Relaxed point defects in Sc3IrO6 (R-3)

Each is one defect in a periodic cell, named by the atoms that it adds and removes. Nearby atoms may have rearranged, and its site needn't be the most stable one. Unless it was free, the lattice is the bulk crystal's, which may come from another functional.

One O vacancy (Ir8O47Sc24), relaxed in r2SCAN:
79
Lattice="0 0 -10.3667 -8.8506 5.1099 -3.4556 0 10.2198 3.4556" pbc="T T T"
O -7.913 6.372 -12.593
Sc -6.731 4.785 -11.752
O -8.092 8.578 -11.082
O -7.053 4.948 -9.706
O -5.46 11.292 -9.667
O -1.063 3.663 -9.646
Sc -8.056 8.171 -9.064
Sc -3.076 4.281 -9.024
O -3.85 6.245 -9.016
O -5.963 7.874 -9.035
O -3.499 8.869 -9.012
Sc -7.491 11.953 -9.044
O -8.255 13.861 -9.008
Ir -8.848 5.109 -8.654
Sc -0.807 2.042 -8.292
O -2.908 2.348 -8.266
O -5.027 3.984 -8.264
Sc -5.807 5.947 -8.261
O -7.339 9.998 -8.256
Sc -2.252 7.344 -8.244
Sc -5.252 9.707 -8.239
O -1.81 5.283 -7.613
O -7.806 6.592 -7.612
O -3.693 11.123 -7.627
O -6.177 12.94 -7.643
Ir -4.428 2.564 -6.906
O -0.768 1.636 -6.237
O -5.428 6.195 -6.227
O -2.571 7.512 -6.219
O -5.195 9.315 -6.215
O -1.542 10.463 -5.675
Sc -2.161 5.443 -5.582
Sc -7.394 6.825 -5.591
Sc -3.625 10.744 -5.602
O -7.915 11.429 -5.569
Sc -6.594 13.103 -5.621
O -3.469 3.762 -5.541
O -8.314 8.721 -5.514
Ir -4.386 7.685 -5.2
O -7.334 4.941 -4.859
Sc -2.225 2.208 -4.765
O -0.947 3.878 -4.806
Sc -5.213 4.605 -4.79
O -0.575 6.514 -4.775
Sc -1.304 8.539 -4.826
Sc -6.69 9.905 -4.791
O -5.382 11.57 -4.807
O -3.65 6.03 -4.161
O -6.177 7.861 -4.175
O -3.351 9.18 -4.183
O -8.079 13.679 -4.176
Ir -0.009 5.075 -3.438
O -5.177 4.21 -2.766
O -1.037 8.743 -2.773
O -7.05 10.072 -2.766
O -2.481 2.339 -2.682
Sc -6.603 8.007 -2.159
Sc -3.051 9.39 -2.157
O -1.533 5.312 -2.081
Sc -3.644 5.634 -2.128
O -3.837 11.362 -2.098
O -5.951 13 -2.097
Sc -8.04 13.296 -2.145
Ir -4.39 2.553 -1.743
O -5.396 6.462 -1.37
O -2.901 7.465 -1.366
O -5.001 9.099 -1.366
Sc -1.382 3.434 -1.277
Sc -0.805 7.171 -1.334
Sc -5.789 11.064 -1.324
O -3.39 4.049 -0.69
O -1.802 10.37 -0.706
O -7.797 11.716 -0.711
Ir -0.107 0.272 -0.244
Ir -4.434 7.665 -0.014
O -0.758 6.775 0.701
Sc -2.196 10.495 1.34
Ir 0 5.128 1.73
O -0.947 9.043 2.044
